Relaxed structures from a DFT study of the perfect 60° dislocation in ZnTe (F-43m)

They can include metastable forms and reference structures, such as a clean host or a free molecule. Learned potentials proposed many of the starting structures, and made any amorphous part.

A clean dipole's atoms and cell (144 Te and 144 Zn atoms), relaxed in r2SCAN:
288
Lattice="20.3231 -21.2751 -0.81 24.5723 21.2751 0.7831 0 0 8.6483" pbc="T T T"
Te 19.528 -0.478 -0.006
Te 26.919 -0.492 -0.022
Zn 14.354 0.243 0.232
Te 24.889 -4.014 0.281
Zn 19.853 -3.113 0.269
Zn 27.379 -3.125 0.282
Te 22.186 -18.197 0.366
Zn 17.368 -17.261 0.42
Zn 24.786 -17.293 0.357
Te 24.972 -14.628 0.438
Zn 20.027 -13.722 0.446
Te 22.536 -7.538 0.414
Zn 25.032 -6.672 0.408
Te 17.415 -4.034 0.363
Te 32.711 -3.824 0.427
Te 17.53 -14.623 0.496
Zn 27.521 -13.789 0.496
Te 20.081 -11.075 0.478
Te 27.595 -11.103 0.489
Zn 15.161 -10.187 0.536
Zn 22.575 -10.191 0.451
Te 15.104 -7.574 0.536
Te 30.144 -7.523 0.49
Zn 17.562 -6.663 0.455
Te 12.676 -11.033 0.641
Zn 30.12 -10.235 0.573
Zn 32.652 -6.563 0.569
Zn 10.152 -6.766 0.735
Zn 12.517 -3.185 0.744
Zn 32.807 0.875 0.736
Te 7.652 -7.559 0.812
Te 10.109 -4.185 0.841
Zn 5.423 -3.066 0.898
Zn 35.331 -3.113 0.871
Zn 8.517 0.319 0.863
Te 5.866 -0.463 0.957
Te 43.431 -0.487 1.104
Zn 1.114 0.481 1.113
Zn 38.681 0.518 1.135
Te 36 -0.413 1.221
Te 9.564 2.915 1.237
Te 12.129 -0.631 1.335
Te 39.422 3.089 1.27
Zn 34.781 4.337 1.334
Te 34.765 6.9 1.449
Zn 37.272 7.643 1.364
Te 32.401 3.345 1.529
Zn 12.284 3.7 1.522
Te 12.267 6.44 1.499
Te 14.794 10.124 1.515
Zn 32.242 11.118 1.529
Zn 14.777 7.408 1.595
Zn 29.822 7.628 1.579
Te 29.768 10.238 1.602
Zn 17.305 11.024 1.62
Te 17.368 13.714 1.622
Zn 27.577 4.015 1.695
Te 19.928 6.618 1.698
Te 27.398 6.648 1.664
Zn 22.417 7.504 1.704
Te 22.348 10.157 1.673
Zn 24.835 11.06 1.663
Te 24.865 13.706 1.695
Zn 19.897 14.577 1.698
Zn 27.35 14.639 1.661
Te 27.492 17.273 1.731
Te 17.651 3.052 1.779
Te 25.158 3.062 1.825
Zn 20.128 3.966 1.808
Te 20.077 17.244 1.779
Zn 22.627 18.155 1.794
Te 30.86 -0.388 2.006
Zn 25.626 0.437 2.101
Zn 18.339 0.463 2.139
Te 23.185 -0.48 2.164
Te 15.98 -0.54 2.258
Zn 23.58 -3.118 2.412
Zn 21.024 -17.27 2.533
Te 21.109 -4.003 2.459
Te 28.754 -3.966 2.48
Zn 16.2 -3.157 2.543
Zn 31.261 -3.039 2.487
Te 18.48 -18.222 2.572
Te 21.229 -14.621 2.603
Zn 23.749 -13.734 2.6
Te 23.824 -11.073 2.614
Zn 18.854 -10.173 2.642
Zn 26.339 -10.209 2.641
Te 18.793 -7.535 2.628
Te 26.33 -7.536 2.581
Zn 28.838 -6.651 2.627
Zn 21.27 -6.65 2.569
Zn 16.365 -13.673 2.664
Te 16.37 -11.047 2.711
Zn 13.886 -6.812 2.739
Te 13.836 -4.221 2.741
Te 31.367 -11.177 2.757
Zn 11.424 -10.21 2.819
Te 33.906 -7.503 2.768
Te 11.396 -7.617 2.875
Zn 6.419 -6.698 2.982
Zn 36.439 -6.667 2.972
Zn 8.899 -3.27 3.009
Te 6.436 -4.099 3.067
Te 36.591 -3.968 3.051
Zn 39.185 -3.123 3.131
Te 9.02 -0.719 3.138
Te 2.292 -0.464 3.233
Zn 4.912 0.464 3.202
Te 39.687 -0.482 3.322
Zn 42.295 0.463 3.268
Te 5.665 3.066 3.326
Zn 35.647 0.884 3.426
Zn 8.329 3.865 3.377
Zn 38.396 4.139 3.44
Te 35.868 3.419 3.537
Te 8.437 6.562 3.473
Te 38.451 6.742 3.517
Zn 10.992 7.374 3.633
Zn 33.521 7.689 3.631
Zn 31.136 4.162 3.692
Te 31.077 6.766 3.723
Te 33.488 10.282 3.68
Zn 13.537 11.049 3.657
Te 13.783 2.91 3.78
Te 16.12 6.58 3.783
Zn 18.624 7.48 3.846
Zn 26.143 7.522 3.831
Te 18.585 10.151 3.793
Te 26.063 10.161 3.823
Zn 21.092 11.034 3.835
Zn 28.521 11.094 3.771
Te 28.514 13.71 3.821
Te 28.799 3.109 3.883
Zn 16.257 3.906 3.885
Te 23.68 6.617 3.876
Te 21.144 13.695 3.855
Zn 23.652 14.598 3.866
Te 23.832 17.248 3.939
Zn 26.353 18.194 3.916
Te 21.435 3.069 4.005
Zn 23.895 3.975 3.972
Zn 29.411 0.534 4.084
Te 12.33 -0.696 4.215
Te 26.988 -0.48 4.258
Zn 21.922 0.444 4.309
Te 19.483 -0.466 4.394
Zn 14.668 0.292 4.35
Te 24.895 -4.007 4.595
Zn 19.852 -3.099 4.614
Zn 27.385 -3.121 4.597
Te 22.191 -18.197 4.685
Zn 17.357 -17.268 4.736
Zn 24.789 -17.295 4.682
Te 22.541 -7.537 4.73
Zn 25.036 -6.667 4.726
Te 17.411 -4.02 4.736
Te 17.529 -14.629 4.811
Te 24.973 -14.629 4.759
Zn 27.522 -13.793 4.816
Zn 20.027 -13.725 4.771
Te 20.083 -11.078 4.795
Te 27.596 -11.106 4.813
Zn 22.577 -10.192 4.773
Te 30.143 -7.521 4.814
Zn 17.55 -6.653 4.798
Te 32.694 -3.814 4.755
Zn 12.563 -3.23 4.813
Zn 15.155 -10.174 4.899
Zn 30.119 -10.232 4.896
Te 15.092 -7.558 4.942
Zn 32.647 -6.55 4.895
Te 12.674 -11.038 4.971
Zn 10.158 -6.75 5.046
Te 7.659 -7.551 5.125
Te 10.137 -4.166 5.118
Zn 35.301 -3.052 5.185
Zn 5.42 -3.059 5.26
Te 5.88 -0.455 5.428
Te 43.446 -0.493 5.399
Zn 8.53 0.355 5.414
Zn 1.123 0.482 5.373
Zn 38.59 0.503 5.51
Te 35.845 -0.375 5.637
Te 9.555 2.936 5.558
Te 39.407 3.071 5.585
Zn 37.266 7.638 5.695
Te 32.377 3.324 5.845
Zn 12.294 3.67 5.833
Zn 34.767 4.303 5.776
Te 12.267 6.424 5.823
Te 34.762 6.876 5.781
Te 14.794 10.118 5.841
Zn 14.774 7.4 5.92
Zn 29.823 7.63 5.889
Te 29.771 10.241 5.918
Zn 17.305 11.018 5.946
Zn 32.244 11.126 5.852
Te 17.371 13.707 5.947
Te 19.922 6.61 6.025
Te 27.403 6.644 5.991
Zn 22.41 7.501 6.034
Te 22.346 10.155 6.001
Zn 24.832 11.06 5.99
Te 24.863 13.707 6.026
Zn 19.9 14.575 6.017
Zn 27.348 14.64 6.001
Te 17.63 3.054 6.109
Zn 20.118 3.955 6.138
Zn 27.591 4.009 6.068
Te 20.081 17.241 6.094
Te 27.491 17.275 6.081
Zn 22.631 18.151 6.103
Te 25.169 3.062 6.151
Te 30.6 -0.47 6.34
Zn 25.689 0.441 6.392
Te 23.247 -0.483 6.47
Zn 18.147 0.446 6.51
Zn 23.6 -3.123 6.737
Te 15.715 -0.503 6.687
Te 21.133 -4.01 6.778
Te 28.727 -3.996 6.809
Zn 31.24 -3.087 6.836
Te 18.479 -18.215 6.893
Zn 21.025 -17.277 6.855
Te 21.228 -14.626 6.927
Zn 23.748 -13.74 6.923
Te 23.818 -11.078 6.938
Te 18.812 -7.549 6.945
Te 26.316 -7.546 6.906
Zn 21.284 -6.656 6.889
Zn 16.123 -3.124 6.871
Zn 32.644 0.953 6.874
Zn 16.362 -13.709 6.985
Te 16.387 -11.087 7.029
Zn 18.863 -10.185 6.963
Zn 26.332 -10.217 6.964
Zn 28.824 -6.673 6.953
Te 31.368 -11.174 7.079
Zn 11.435 -10.185 7.143
Te 33.91 -7.501 7.086
Zn 13.817 -6.61 7.086
Te 13.672 -3.979 7.101
Te 11.386 -7.587 7.2
Zn 36.443 -6.657 7.289
Zn 6.479 -6.641 7.305
Zn 9.063 -3.155 7.324
Te 6.574 -4.027 7.386
Te 36.597 -3.96 7.35
Te 9.761 -0.656 7.443
Zn 39.196 -3.13 7.451
Zn 4.686 0.491 7.525
Te 2.158 -0.462 7.56
Te 39.74 -0.494 7.617
Zn 42.349 0.462 7.577
Te 5.648 3.061 7.653
Zn 8.341 3.877 7.721
Zn 38.395 4.112 7.759
Te 8.435 6.569 7.8
Te 38.442 6.718 7.841
Zn 34.896 0.863 7.873
Te 35.9 3.296 7.872
Zn 33.522 7.713 7.948
Zn 31.177 4.227 8.024
Te 31.069 6.814 8.048
Zn 10.993 7.376 7.951
Te 33.497 10.304 8.001
Zn 13.538 11.053 7.978
Te 13.711 2.845 8.119
Te 16.099 6.542 8.11
Te 18.575 10.134 8.118
Te 26.08 10.18 8.145
Zn 28.544 11.114 8.094
Te 28.564 13.74 8.144
Te 28.848 3.083 8.222
Zn 16.211 3.854 8.217
Te 23.691 6.623 8.198
Zn 18.605 7.457 8.171
Zn 26.153 7.541 8.151
Zn 21.08 11.024 8.159
Te 21.129 13.687 8.181
Zn 23.635 14.59 8.192
Zn 26.306 18.183 8.242
Te 21.441 3.07 8.325
Zn 23.897 3.978 8.292
Te 23.798 17.241 8.267
Zn 29.336 0.447 8.514
Zn 21.958 0.447 8.585

A clean dipole's atoms and cell (144 Te and 144 Zn atoms), relaxed in r2SCAN:
288
Lattice="20.4243 -21.2626 -0.9747 24.4245 21.2626 0.486 0 0 8.6483" pbc="T T T"
Te 24.823 -3.985 -0.035
Zn 19.794 -3.091 -0.04
Zn 27.334 -3.085 -0.034
Zn 25.021 -6.634 0.123
Te 17.361 -4.033 0.088
Te 32.743 -3.66 0.113
Te 22.286 -18.148 0.242
Zn 24.814 -17.229 0.235
Te 27.628 -11.039 0.226
Zn 22.581 -10.171 0.236
Te 22.525 -7.518 0.16
Te 30.169 -7.424 0.173
Zn 32.686 -6.364 0.227
Zn 17.389 -17.298 0.3
Te 25.019 -14.581 0.258
Zn 20.04 -13.726 0.298
Zn 27.546 -13.705 0.259
Te 20.101 -11.073 0.3
Zn 30.148 -10.109 0.254
Zn 17.553 -6.682 0.251
Te 17.575 -14.645 0.371
Zn 15.17 -10.256 0.43
Te 15.115 -7.621 0.437
Zn 12.559 -3.315 0.431
Te 12.121 -0.715 0.366
Zn 35.528 -2.894 0.462
Te 12.703 -11.118 0.568
Zn 10.194 -6.912 0.678
Te 43.623 -0.473 0.669
Zn 38.713 0.434 0.689
Te 7.693 -7.611 0.8
Te 10.187 -4.297 0.821
Te 36.173 -0.346 0.786
Te 39.349 3.056 0.861
Zn 5.532 -3.066 0.962
Zn 34.656 4.155 1.033
Zn 37.13 7.519 0.985
Zn 8.678 0.512 1.128
Te 34.639 6.772 1.101
Te 6.159 -0.446 1.2
Zn 1.292 0.494 1.151
Te 9.519 3.021 1.224
Te 32.232 3.246 1.164
Zn 32.136 11.023 1.2
Zn 12.242 3.83 1.329
Te 12.19 6.529 1.316
Zn 29.722 7.579 1.263
Te 14.715 10.206 1.323
Te 29.653 10.21 1.297
Zn 27.464 3.998 1.447
Te 27.275 6.643 1.389
Zn 14.712 7.516 1.388
Te 22.262 10.161 1.425
Zn 17.247 11.079 1.401
Zn 24.75 11.059 1.394
Te 17.319 13.74 1.405
Te 24.801 13.713 1.435
Zn 27.276 14.633 1.39
Te 17.495 3.081 1.522
Te 19.819 6.625 1.462
Zn 22.323 7.508 1.453
Zn 19.85 14.605 1.452
Te 20.086 17.25 1.525
Te 27.475 17.287 1.49
Zn 22.616 18.168 1.533
Te 15.519 -0.561 1.616
Te 25.015 3.072 1.559
Zn 20.012 3.976 1.556
Zn 17.984 0.459 1.716
Te 23.004 -0.471 1.816
Te 30.467 -0.384 1.815
Zn 25.475 0.443 1.808
Te 21.048 -3.993 2.145
Zn 23.525 -3.097 2.098
Te 28.699 -3.932 2.168
Zn 16.118 -3.151 2.229
Zn 31.244 -2.944 2.199
Te 26.317 -7.499 2.298
Zn 21.262 -6.643 2.316
Zn 28.83 -6.583 2.315
Zn 32.736 0.821 2.313
Zn 21.067 -17.253 2.41
Zn 23.766 -13.696 2.421
Te 31.395 -11.075 2.433
Te 23.842 -11.044 2.399
Zn 26.348 -10.155 2.38
Te 18.796 -7.548 2.413
Te 33.933 -7.386 2.421
Te 18.58 -18.197 2.453
Te 21.274 -14.604 2.454
Zn 16.375 -13.745 2.544
Zn 18.864 -10.197 2.466
Te 16.404 -11.105 2.581
Zn 13.879 -6.795 2.612
Zn 36.496 -6.586 2.588
Te 13.756 -4.166 2.584
Te 36.699 -3.937 2.64
Zn 11.461 -10.312 2.748
Zn 39.289 -3.086 2.716
Te 11.433 -7.692 2.821
Te 39.908 -0.482 2.847
Zn 42.433 0.441 2.838
Zn 6.513 -6.716 2.981
Zn 9.084 -3.368 3.017
Zn 34.946 0.658 3.03
Zn 38.232 4.029 3.037
Te 6.604 -4.066 3.105
Te 38.338 6.659 3.131
Te 35.785 3.234 3.175
Te 9.635 -0.75 3.337
Te 2.475 -0.432 3.311
Zn 31.079 4.142 3.326
Zn 33.423 7.589 3.278
Te 33.378 10.212 3.346
Zn 4.988 0.526 3.355
Te 5.633 3.122 3.371
Zn 8.229 3.962 3.383
Te 8.377 6.624 3.401
Te 30.948 6.758 3.411
Te 13.629 3.012 3.526
Zn 10.922 7.495 3.461
Te 25.972 10.17 3.549
Zn 28.438 11.076 3.472
Zn 13.467 11.181 3.466
Te 28.458 13.72 3.538
Zn 14.218 0.417 3.619
Te 28.684 3.12 3.615
Zn 16.172 3.972 3.646
Te 16.018 6.628 3.57
Te 23.571 6.622 3.619
Zn 18.546 7.515 3.614
Zn 26.048 7.521 3.555
Te 18.506 10.172 3.57
Zn 21.019 11.051 3.588
Te 21.087 13.704 3.611
Zn 23.585 14.608 3.605
Te 21.291 3.081 3.74
Zn 23.775 3.975 3.707
Te 23.817 17.259 3.687
Zn 26.309 18.207 3.665
Te 19.253 -0.468 3.924
Zn 21.733 0.448 3.94
Zn 29.181 0.509 3.926
Te 26.745 -0.468 4.008
Te 24.823 -3.985 4.289
Zn 19.794 -3.091 4.284
Zn 27.334 -3.085 4.29
Zn 25.021 -6.634 4.447
Te 17.361 -4.033 4.412
Te 32.743 -3.661 4.438
Te 22.525 -7.518 4.484
Te 30.169 -7.424 4.497
Te 22.286 -18.148 4.566
Zn 17.389 -17.298 4.624
Zn 24.814 -17.229 4.559
Te 25.019 -14.581 4.582
Zn 20.04 -13.726 4.623
Zn 27.546 -13.705 4.584
Te 20.101 -11.073 4.624
Te 27.628 -11.039 4.55
Zn 22.581 -10.171 4.56
Zn 30.148 -10.109 4.578
Zn 17.553 -6.682 4.575
Zn 32.686 -6.364 4.551
Te 17.575 -14.645 4.695
Te 12.122 -0.715 4.692
Zn 15.17 -10.256 4.755
Te 15.115 -7.621 4.762
Zn 12.559 -3.315 4.756
Zn 35.528 -2.893 4.786
Te 12.703 -11.118 4.893
Zn 10.194 -6.912 5.002
Te 43.623 -0.473 4.994
Zn 38.712 0.434 5.013
Te 7.693 -7.611 5.124
Te 10.187 -4.297 5.146
Te 36.172 -0.346 5.111
Te 39.349 3.056 5.185
Zn 5.532 -3.066 5.286
Zn 37.13 7.519 5.309
Zn 34.656 4.155 5.357
Te 34.639 6.772 5.425
Te 6.159 -0.446 5.524
Zn 1.292 0.494 5.476
Zn 8.678 0.513 5.451
Te 9.519 3.021 5.548
Te 32.232 3.246 5.488
Zn 32.136 11.023 5.525
Te 12.19 6.529 5.64
Zn 29.722 7.579 5.587
Te 14.715 10.206 5.647
Te 29.652 10.211 5.621
Zn 12.242 3.83 5.654
Te 27.275 6.643 5.713
Zn 14.712 7.516 5.712
Te 22.262 10.161 5.75
Zn 17.247 11.079 5.725
Zn 24.75 11.059 5.718
Te 17.319 13.74 5.729
Zn 27.276 14.633 5.714
Te 17.495 3.081 5.846
Zn 27.464 3.998 5.771
Te 19.819 6.625 5.787
Zn 22.323 7.508 5.778
Te 24.801 13.713 5.759
Zn 19.85 14.605 5.776
Te 20.086 17.25 5.849
Te 27.475 17.287 5.814
Te 15.519 -0.561 5.94
Te 25.015 3.072 5.883
Zn 20.012 3.976 5.88
Zn 22.616 18.168 5.857
Zn 17.984 0.459 6.041
Te 23.004 -0.471 6.141
Te 30.467 -0.383 6.14
Zn 25.475 0.443 6.132
Zn 23.525 -3.097 6.423
Te 21.048 -3.993 6.47
Te 28.699 -3.932 6.493
Zn 31.244 -2.944 6.523
Te 26.317 -7.499 6.622
Zn 21.262 -6.643 6.64
Zn 28.83 -6.583 6.64
Zn 16.118 -3.151 6.553
Zn 32.736 0.822 6.638
Zn 21.067 -17.253 6.734
Zn 23.766 -13.696 6.745
Te 23.842 -11.044 6.724
Zn 26.348 -10.155 6.704
Te 18.796 -7.548 6.737
Te 33.933 -7.386 6.745
Te 18.58 -18.197 6.777
Te 21.274 -14.604 6.778
Te 31.395 -11.075 6.757
Zn 18.864 -10.197 6.791
Zn 16.375 -13.745 6.868
Te 16.404 -11.105 6.905
Zn 13.879 -6.795 6.937
Zn 36.496 -6.586 6.912
Te 13.756 -4.166 6.909
Te 36.699 -3.937 6.964
Zn 39.289 -3.086 7.041
Zn 11.461 -10.312 7.072
Te 11.433 -7.692 7.145
Te 39.908 -0.482 7.171
Zn 42.433 0.441 7.162
Zn 6.513 -6.716 7.305
Zn 9.084 -3.368 7.341
Te 6.604 -4.066 7.429
Zn 34.946 0.658 7.355
Zn 38.232 4.029 7.361
Te 35.785 3.234 7.499
Te 38.338 6.659 7.456
Te 2.475 -0.432 7.635
Zn 31.079 4.142 7.65
Zn 33.423 7.589 7.602
Te 9.634 -0.75 7.661
Zn 4.988 0.526 7.679
Te 5.633 3.122 7.695
Zn 8.229 3.962 7.707
Te 8.377 6.624 7.726
Te 30.948 6.759 7.735
Te 33.378 10.212 7.671
Te 13.63 3.012 7.85
Zn 10.922 7.495 7.786
Zn 28.438 11.076 7.796
Zn 13.467 11.181 7.79
Zn 14.218 0.417 7.944
Te 28.684 3.12 7.94
Te 16.019 6.628 7.894
Te 23.571 6.622 7.943
Zn 18.546 7.515 7.938
Zn 26.048 7.521 7.879
Te 18.506 10.172 7.894
Te 25.972 10.17 7.873
Zn 21.019 11.051 7.912
Te 21.087 13.704 7.936
Te 28.458 13.72 7.863
Zn 23.585 14.608 7.93
Zn 16.172 3.972 7.97
Zn 23.775 3.975 8.032
Te 23.817 17.259 8.011
Zn 26.309 18.207 7.989
Te 21.291 3.081 8.064
Te 19.253 -0.468 8.249
Te 26.745 -0.468 8.333
Zn 21.733 0.448 8.264
Zn 29.181 0.508 8.25

A clean dipole's atoms and cell (144 Te and 144 Zn atoms), relaxed in r2SCAN:
288
Lattice="18.6844 -21.2093 -2.0728 26.1833 21.2093 1.861 0 0 8.6483" pbc="T T T"
Te 40.503 -2.21 -0.174
Zn 35.519 -1.324 -0.157
Zn 42.997 -1.324 -0.192
Te 28.035 -9.278 -0.056
Zn 30.53 -8.393 -0.074
Te 23.052 -5.744 -0.062
Te 30.53 -5.744 -0.096
Zn 25.546 -4.858 -0.08
Zn 33.025 -4.858 -0.115
Te 18.068 -2.209 -0.069
Te 25.546 -2.209 -0.104
Te 33.025 -2.209 -0.138
Zn 13.085 -1.323 -0.052
Zn 20.562 -1.323 -0.086
Zn 28.04 -1.323 -0.121
Te 23.047 -16.349 0.027
Zn 18.063 -15.463 0.044
Zn 25.541 -15.462 0.008
Te 18.063 -12.814 0.021
Te 25.541 -12.813 -0.014
Zn 13.079 -11.928 0.038
Zn 20.557 -11.928 0.003
Zn 28.035 -11.927 -0.033
Te 13.079 -9.28 0.015
Te 20.557 -9.279 -0.02
Zn 8.096 -8.393 0.032
Zn 15.573 -8.393 -0.003
Zn 23.051 -8.393 -0.039
Te 8.096 -5.745 0.01
Te 15.574 -5.744 -0.026
Zn 10.59 -4.858 -0.009
Zn 18.068 -4.858 -0.045
Te 3.114 -2.209 0.003
Te 10.591 -2.209 -0.033
Zn 5.608 -1.323 -0.015
Te 15.569 -16.349 0.062
Zn 41.752 2.211 1.947
Zn 36.768 5.746 1.94
Te 36.769 8.394 1.917
Zn 31.785 9.281 1.934
Te 24.307 11.93 1.947
Te 31.785 11.93 1.912
Zn 26.802 12.816 1.929
Te 19.324 15.465 1.941
Te 26.802 15.465 1.906
Zn 21.818 16.351 1.923
Zn 29.297 16.351 1.888
Te 34.27 -5.744 2.048
Zn 36.764 -4.858 2.029
Te 29.285 -2.209 2.042
Te 36.764 -2.21 2.006
Zn 31.779 -1.324 2.023
Zn 39.258 -1.324 1.988
Te 24.301 1.326 2.035
Te 31.78 1.325 2
Te 39.257 1.325 1.964
Zn 26.795 2.212 2.017
Zn 34.274 2.211 1.981
Te 19.318 4.861 2.029
Te 26.796 4.861 1.994
Te 34.274 4.86 1.958
Zn 14.334 5.747 2.045
Zn 21.812 5.746 2.011
Zn 29.29 5.746 1.975
Te 14.335 8.396 2.022
Te 21.813 8.395 1.988
Te 29.291 8.395 1.953
Zn 16.829 9.282 2.005
Zn 24.307 9.281 1.97
Te 16.83 11.931 1.982
Zn 19.324 12.816 1.964
Zn 24.296 -11.927 2.147
Te 24.296 -9.279 2.124
Te 31.775 -9.279 2.089
Zn 19.312 -8.393 2.141
Zn 26.79 -8.393 2.106
Zn 34.269 -8.393 2.071
Te 19.313 -5.744 2.118
Te 26.791 -5.744 2.083
Zn 14.329 -4.858 2.135
Zn 21.807 -4.858 2.099
Zn 29.285 -4.858 2.065
Te 6.852 -2.209 2.148
Te 14.329 -2.209 2.111
Te 21.807 -2.209 2.076
Zn 9.346 -1.323 2.129
Zn 16.823 -1.323 2.093
Zn 24.301 -1.323 2.058
Te 1.868 1.325 2.142
Te 9.346 1.326 2.105
Te 16.824 1.326 2.07
Zn 4.363 2.212 2.123
Zn 11.84 2.212 2.087
Zn 19.318 2.212 2.052
Te 11.84 4.861 2.063
Zn 19.308 -18.998 2.23
Te 19.308 -16.349 2.207
Zn 14.324 -15.463 2.224
Zn 21.802 -15.463 2.189
Te 14.324 -12.814 2.201
Te 21.802 -12.814 2.166
Zn 16.818 -11.928 2.183
Te 9.341 -9.28 2.195
Te 16.818 -9.279 2.16
Zn 11.834 -8.394 2.177
Te 11.835 -5.745 2.154
Zn 6.852 -4.858 2.171
Zn 1.869 -1.323 2.165
Te 25.558 19 4.044
Zn 42.997 -1.324 4.133
Te 35.518 1.325 4.144
Te 42.997 1.325 4.109
Zn 38.012 2.211 4.126
Te 30.535 4.86 4.138
Te 38.013 4.86 4.103
Zn 33.029 5.746 4.12
Te 25.552 8.395 4.133
Te 33.03 8.395 4.097
Zn 20.568 9.281 4.15
Zn 28.046 9.281 4.115
Zn 35.524 9.281 4.079
Te 20.569 11.93 4.127
Te 28.047 11.93 4.091
Zn 23.062 12.816 4.108
Zn 30.541 12.816 4.074
Te 23.063 15.465 4.085
Te 30.541 15.465 4.05
Zn 25.557 16.351 4.067
Te 30.53 -5.744 4.228
Zn 25.546 -4.858 4.244
Zn 33.025 -4.858 4.209
Te 25.546 -2.209 4.221
Te 33.025 -2.209 4.186
Te 40.503 -2.21 4.15
Zn 20.562 -1.323 4.238
Zn 28.04 -1.323 4.203
Zn 35.519 -1.324 4.167
Te 13.085 1.326 4.249
Te 20.563 1.326 4.215
Te 28.04 1.326 4.18
Zn 15.579 2.212 4.231
Zn 23.057 2.212 4.197
Zn 30.535 2.211 4.161
Te 8.101 4.861 4.244
Te 15.579 4.861 4.208
Te 23.057 4.86 4.174
Zn 10.595 5.747 4.225
Zn 18.073 5.747 4.19
Zn 25.551 5.746 4.156
Te 10.595 8.396 4.202
Te 18.074 8.396 4.168
Zn 13.09 9.282 4.184
Zn 25.541 -15.462 4.332
Te 18.063 -12.814 4.345
Te 25.541 -12.813 4.31
Zn 20.557 -11.928 4.327
Zn 28.035 -11.927 4.291
Te 13.079 -9.28 4.339
Te 20.557 -9.279 4.304
Te 28.035 -9.278 4.268
Zn 15.573 -8.393 4.321
Zn 23.051 -8.393 4.285
Zn 30.53 -8.393 4.25
Te 8.096 -5.745 4.334
Te 15.574 -5.744 4.298
Te 23.052 -5.744 4.262
Zn 10.59 -4.858 4.315
Zn 18.068 -4.858 4.279
Te 3.114 -2.209 4.327
Te 10.591 -2.209 4.292
Te 18.068 -2.209 4.256
Zn 5.608 -1.323 4.309
Zn 13.085 -1.323 4.273
Te 5.608 1.326 4.285
Zn 8.101 2.212 4.267
Te 15.569 -16.349 4.387
Te 23.047 -16.349 4.351
Zn 18.063 -15.463 4.369
Zn 13.079 -11.928 4.362
Zn 8.096 -8.393 4.357
Te 36.769 8.394 6.241
Te 31.785 11.93 6.236
Te 26.802 15.465 6.23
Zn 21.818 16.351 6.247
Zn 29.297 16.351 6.212
Te 36.764 -2.21 6.33
Zn 31.779 -1.324 6.347
Zn 39.258 -1.324 6.312
Te 31.78 1.325 6.324
Te 39.257 1.325 6.289
Zn 26.795 2.212 6.341
Zn 34.274 2.211 6.306
Zn 41.752 2.211 6.271
Te 26.796 4.861 6.319
Te 34.274 4.86 6.282
Zn 21.812 5.746 6.335
Zn 29.29 5.746 6.3
Zn 36.768 5.746 6.264
Te 14.335 8.396 6.347
Te 21.813 8.395 6.312
Te 29.291 8.395 6.277
Zn 16.829 9.282 6.329
Zn 24.307 9.281 6.294
Zn 31.785 9.281 6.259
Te 16.83 11.931 6.306
Te 24.307 11.93 6.271
Zn 19.324 12.816 6.288
Zn 26.802 12.816 6.253
Te 19.324 15.465 6.265
Te 24.296 -9.279 6.448
Te 31.775 -9.279 6.413
Zn 26.79 -8.393 6.43
Zn 34.269 -8.393 6.395
Te 19.313 -5.744 6.442
Te 26.791 -5.744 6.407
Te 34.27 -5.744 6.372
Zn 21.807 -4.858 6.423
Zn 29.285 -4.858 6.389
Zn 36.764 -4.858 6.353
Te 14.329 -2.209 6.435
Te 21.807 -2.209 6.4
Te 29.285 -2.209 6.366
Zn 16.823 -1.323 6.417
Zn 24.301 -1.323 6.382
Te 9.346 1.326 6.429
Te 16.824 1.326 6.394
Te 24.301 1.326 6.36
Zn 4.363 2.212 6.447
Zn 11.84 2.212 6.411
Zn 19.318 2.212 6.376
Te 11.84 4.861 6.388
Te 19.318 4.861 6.353
Zn 14.334 5.747 6.37
Te 19.308 -16.349 6.531
Zn 14.324 -15.463 6.548
Zn 21.802 -15.463 6.513
Te 14.324 -12.814 6.525
Te 21.802 -12.814 6.49
Zn 16.818 -11.928 6.507
Zn 24.296 -11.927 6.471
Te 9.341 -9.28 6.519
Te 16.818 -9.279 6.484
Zn 11.834 -8.394 6.501
Zn 19.312 -8.393 6.465
Te 11.835 -5.745 6.478
Zn 6.852 -4.858 6.495
Zn 14.329 -4.858 6.459
Te 6.852 -2.209 6.472
Zn 1.869 -1.323 6.489
Zn 9.346 -1.323 6.453
Te 1.868 1.325 6.466
Zn 19.308 -18.998 6.555
Te 42.997 1.325 8.433
Te 38.013 4.86 8.427
Zn 33.029 5.746 8.444
Te 33.03 8.395 8.421
Zn 28.046 9.281 8.439
Zn 35.524 9.281 8.403
Te 28.047 11.93 8.416
Zn 23.062 12.816 8.432
Zn 30.541 12.816 8.398
Te 23.063 15.465 8.409
Te 30.541 15.465 8.375
Zn 25.557 16.351 8.391
Te 25.558 19 8.368
Te 20.563 1.326 8.539
Te 28.04 1.326 8.504
Te 35.518 1.325 8.468
Zn 23.057 2.212 8.521
Zn 30.535 2.211 8.485
Zn 38.012 2.211 8.45
Te 15.579 4.861 8.532
Te 23.057 4.86 8.498
Te 30.535 4.86 8.462
Zn 10.595 5.747 8.549
Zn 18.073 5.747 8.514
Zn 25.551 5.746 8.48
Te 10.595 8.396 8.526
Te 18.074 8.396 8.492
Te 25.552 8.395 8.457
Zn 13.09 9.282 8.508
Zn 20.568 9.281 8.474
Te 20.569 11.93 8.451
Te 5.608 1.326 8.61
Te 13.085 1.326 8.573
Zn 8.101 2.212 8.591
Zn 15.579 2.212 8.555
Te 8.101 4.861 8.568
